Relaxed structures: Fm-3m ThSe(100) on P63/mmc InGaO3(11-20)

4 cells of ThSe(100) on 1 of InGaO3(11-20), with [001] along [1-100]; the film is strained by +1.5% and −2.9% in the plane and +0.5% along its normal. The learned potential PET-MAD placed the film on the substrate, for up to three pairs of terminations. DFT then relaxed up to 6 Å on each side of the interface, with the rest of the substrate held and the rest of the film rigid, and the same atoms of each slab alone.

The interface (22 Ga, 22 In, 66 O, 16 Se and 16 Th atoms), relaxed in r2SCAN+rVV10:
142
Lattice="5.753 0 0 0 12.0271 0 0 0 43.2" pbc="T T F"
O 4.141 1.071 7.319
O 3.847 4.84 7.271
O 1.613 7.084 7.319
O 1.907 10.853 7.275
O 0.245 3.335 7.378
O 5.511 9.346 7.376
In 0.028 5.654 7.476
In 5.726 11.667 7.476
Ga 4.187 2.96 7.552
Ga 1.568 8.974 7.552
In 2.872 0.064 8.895
O 0.965 1.006 8.916
In 2.881 6.08 8.894
O 4.788 7.021 8.915
O 2.98 2.9 9.02
Ga 1.085 2.981 9.007
O 2.774 8.911 9.02
Ga 4.669 8.995 9.006
O 1.109 4.961 9.18
O 4.646 10.973 9.18
O 0.05 2.939 10.641
O 3.876 4.973 10.636
O 5.703 8.95 10.64
O 1.877 10.986 10.636
In 5.741 0.053 10.686
O 3.823 1.057 10.69
Ga 3.882 3.018 10.702
In 0.012 6.068 10.686
O 1.93 7.071 10.69
Ga 1.872 9.032 10.702
In 2.877 0 12.323
O 0.959 1.052 12.323
Ga 0.959 3.007 12.323
O 2.877 3.007 12.323
O 0.959 4.962 12.323
In 2.877 6.014 12.323
O 4.794 7.065 12.323
O 2.877 9.02 12.323
Ga 4.794 9.02 12.323
O 4.794 10.976 12.323
In 0 0 13.984
O 3.835 1.052 13.984
O 0 3.007 13.984
Ga 3.835 3.007 13.984
O 3.835 4.962 13.984
In 0 6.014 13.984
O 1.918 7.065 13.984
O 0 9.02 13.984
Ga 1.918 9.02 13.984
O 1.918 10.976 13.984
In 2.877 0 15.645
O 0.959 1.052 15.645
Ga 0.959 3.007 15.645
O 2.877 3.007 15.645
O 0.959 4.962 15.645
In 2.877 6.014 15.645
O 4.794 7.065 15.645
O 2.877 9.02 15.645
Ga 4.794 9.02 15.645
O 4.794 10.976 15.645
In 0 0 17.305
O 3.835 1.052 17.305
O 0 3.007 17.305
Ga 3.835 3.007 17.305
O 3.835 4.962 17.305
In 0 6.014 17.305
O 1.918 7.065 17.305
O 0 9.02 17.305
Ga 1.918 9.02 17.305
O 1.918 10.976 17.305
In 2.877 0 18.966
O 0.959 1.052 18.966
Ga 0.959 3.007 18.966
O 2.877 3.007 18.966
O 0.959 4.962 18.966
In 2.877 6.014 18.966
O 4.794 7.065 18.966
O 2.877 9.02 18.966
Ga 4.794 9.02 18.966
O 4.794 10.976 18.966
Ga 3.84 2.992 20.587
O 0 3.077 20.647
O 3.804 4.957 20.639
In 5.73 5.971 20.613
Ga 1.913 9.005 20.587
O 0.001 9.096 20.646
O 1.948 10.969 20.639
In 0.023 11.986 20.613
O 3.88 1.039 20.652
O 1.873 7.051 20.653
O 1.038 1.083 22.175
O 2.837 3.035 22.216
O 4.715 7.094 22.175
O 2.916 9.051 22.215
Ga 0.919 3.055 22.326
In 2.837 5.965 22.281
Ga 4.834 9.067 22.323
In 2.916 11.98 22.28
O 0.871 5.02 22.428
O 4.882 11.033 22.426
Ga 3.808 2.931 23.806
Ga 1.946 8.945 23.805
In 0.1 0.328 23.939
In 5.654 6.347 23.941
O 5.668 2.875 23.991
O 0.086 8.888 23.985
O 3.62 1.034 24.075
O 3.541 4.782 24.064
O 2.135 7.049 24.075
O 2.213 10.796 24.063
Th 3.083 5.831 25.953
Th 2.67 11.845 25.953
Se 2.93 2.789 26.45
Th 0.064 2.323 26.544
Se 2.824 8.803 26.45
Se 0.251 5.2 26.649
Th 5.691 8.335 26.551
Se 5.502 11.213 26.649
Th 2.906 2.405 29.385
Th 5.752 5.754 29.429
Th 2.845 8.419 29.384
Th 0.002 11.767 29.428
Se 2.877 5.423 29.532
Se 2.876 11.437 29.531
Se 0.035 2.718 29.616
Se 5.717 8.732 29.619
Se 2.876 2.525 32.313
Se 5.752 5.532 32.313
Se 2.876 8.539 32.313
Se 5.752 11.546 32.313
Th 0 2.525 32.726
Th 2.877 5.531 32.726
Th 0 8.538 32.726
Th 2.877 11.545 32.726
Th 2.877 2.473 35.185
Th 0.001 5.479 35.185
Th 2.877 8.486 35.185
Th 0.001 11.493 35.185
Se 5.752 2.474 35.838
Se 2.876 5.48 35.838
Se 5.752 8.487 35.838
Se 2.876 11.494 35.838

The strained slab of Fm-3m ThSe(100) alone (16 Se and 16 Th atoms), relaxed in r2SCAN+rVV10:
32
Lattice="5.753 0 0 0 12.0271 0 0 0 23.04" pbc="T T F"
Se 2.888 2.597 6.686
Se 0.011 5.604 6.686
Se 2.888 8.611 6.686
Se 0.011 11.618 6.686
Th 0.011 2.597 7.351
Th 2.888 5.604 7.351
Th 0.011 8.611 7.351
Th 2.888 11.617 7.351
Th 2.888 2.603 9.822
Th 0.011 5.61 9.822
Th 2.888 8.617 9.822
Th 0.011 11.624 9.822
Se 0.011 2.604 10.279
Se 2.888 5.611 10.279
Se 0.011 8.618 10.279
Se 2.888 11.625 10.279
Se 2.887 2.605 12.876
Se 0.011 5.612 12.876
Se 2.887 8.619 12.876
Se 0.011 11.626 12.876
Th 0.012 2.605 13.288
Th 2.888 5.611 13.288
Th 0.012 8.618 13.288
Th 2.888 11.625 13.288
Th 2.889 2.553 15.747
Th 0.012 5.559 15.747
Th 2.889 8.566 15.747
Th 0.012 11.573 15.747
Se 0.011 2.554 16.4
Se 2.887 5.56 16.4
Se 0.011 8.567 16.4
Se 2.887 11.574 16.4
